Relaxed surfaces of CW2Pt2 (P-3m1)

Miller indices refer to the conventional cell with roughly a = 2.9 Å, c = 9.2 Å. A slab's termination, or an adsorbate's site, needn't be the most stable one. Unless it was free, the lattice is the bulk crystal's, which may come from another functional.

A (0001) slab (1 C, 2 Pt and 2 W atoms), relaxed in r2SCAN:
5
Lattice="3.035 0 0 -1.5175 2.6284 0 0 0 21.2028" pbc="T T F"
Pt 0 1.752 7.395
W 1.518 0.876 9.453
C 0 0 10.601
W 0 1.752 11.75
Pt 1.518 0.876 13.807

A (0001) slab with F added as an adsorbate (4 C, 1 F, 8 Pt and 8 W atoms), relaxed in r2SCAN with the first 12 atoms held:
21
Lattice="6.0701 0 0 -3.035 5.2568 0 0 0 21.2028" pbc="T T F"
Pt 0 1.752 6.145
Pt 3.035 1.752 6.145
Pt -1.518 4.381 6.145
Pt 1.518 4.381 6.145
W 1.518 0.876 8.203
W 4.553 0.876 8.203
W 0 3.505 8.203
W 3.035 3.505 8.203
C 0 0 9.351
C 3.035 0 9.351
C -1.518 2.628 9.351
C 1.518 2.628 9.351
W -0.007 1.756 10.516
W 3.042 1.756 10.516
W -1.518 4.373 10.516
W 1.518 4.381 10.498
Pt 1.518 0.876 12.563
Pt 4.553 0.895 12.551
Pt -0.016 3.495 12.551
Pt 3.051 3.495 12.551
F 1.518 0.876 14.529

A (0001) slab with F added as an adsorbate (4 C, 1 F, 8 Pt and 8 W atoms), relaxed in r2SCAN with the first 12 atoms held:
21
Lattice="6.0701 0 0 -3.035 5.2568 0 0 0 21.2028" pbc="T T F"
Pt 0 1.752 6.145
Pt 3.035 1.752 6.145
Pt -1.518 4.381 6.145
Pt 1.518 4.381 6.145
W 1.518 0.876 8.203
W 4.553 0.876 8.203
W 0 3.505 8.203
W 3.035 3.505 8.203
C 0 0 9.351
C 3.035 0 9.351
C -1.518 2.628 9.351
C 1.518 2.628 9.351
W 3.035 1.756 10.492
W -1.52 4.379 10.492
W 1.52 4.379 10.492
W 0 1.752 10.576
Pt 1.512 0.879 12.549
Pt 4.558 0.879 12.549
Pt 0 3.499 12.549
Pt 3.035 3.505 12.527
F 3.035 0 14.144
